Relaxed crystal structures

Cs2Te3 (Immm), relaxed in r2SCAN+rVV10:
{"group": "Immm", "cell": {"a": 4.407, "b": 8.791, "c": 11.054}, "sites": [["Cs", "4i", 0, 0, 0.293], ["Te", "2b", 0, 0.5, 0.5], ["Te", "4g", 0, 0.2425, 0]]}

Na2Te3 (Immm), relaxed in r2SCAN+rVV10:
{"group": "Immm", "cell": {"a": 4.177, "b": 8.127, "c": 8.94}, "sites": [["Na", "4i", 0, 0, 0.2866], ["Te", "2b", 0, 0.5, 0.5], ["Te", "4g", 0, 0.2716, 0]]}

K2Te3 (Immm), relaxed in r2SCAN:
{"group": "Immm", "cell": {"a": 4.342, "b": 8.437, "c": 10.142}, "sites": [["K", "4i", 0, 0, 0.2883], ["Te", "2b", 0, 0.5, 0.5], ["Te", "4g", 0, 0.2573, 0]]}

CsKTe3 (Imm2), relaxed in r2SCAN+rVV10:
{"group": "Imm2", "cell": {"a": 4.362, "b": 8.606, "c": 10.628}, "sites": [["K", "2a", 0, 0, 0.29], ["Cs", "2a", 0, 0, 0.7102], ["Te", "2b", 0, 0.5, 0.5076], ["Te", "4d", 0, 0.25, 0.0014]]}

KNaTe3 (Pmmn), relaxed in r2SCAN+rVV10:
{"group": "Pmmn", "origin": 1, "cell": {"a": 4.25, "b": 8.203, "c": 9.493}, "sites": [["Na", "2a", 0, 0, 0.963], ["K", "2a", 0, 0, 0.5364], ["Te", "2b", 0, 0.5, 0.7672], ["Te", "4e", 0, 0.2669, 0.2317]]}

K2Te3 (C2/c), relaxed in r2SCAN:
{"group": "C2/c", "cell": {"a": 13.161, "b": 4.676, "c": 12.804, "beta": 103.65}, "sites": [["K", "8f", 0.1368, 0.2189, 0.1079], ["Te", "4e", 0, 0.6813, 0.25], ["Te", "8f", 0.1385, 0.3047, 0.3891]]}
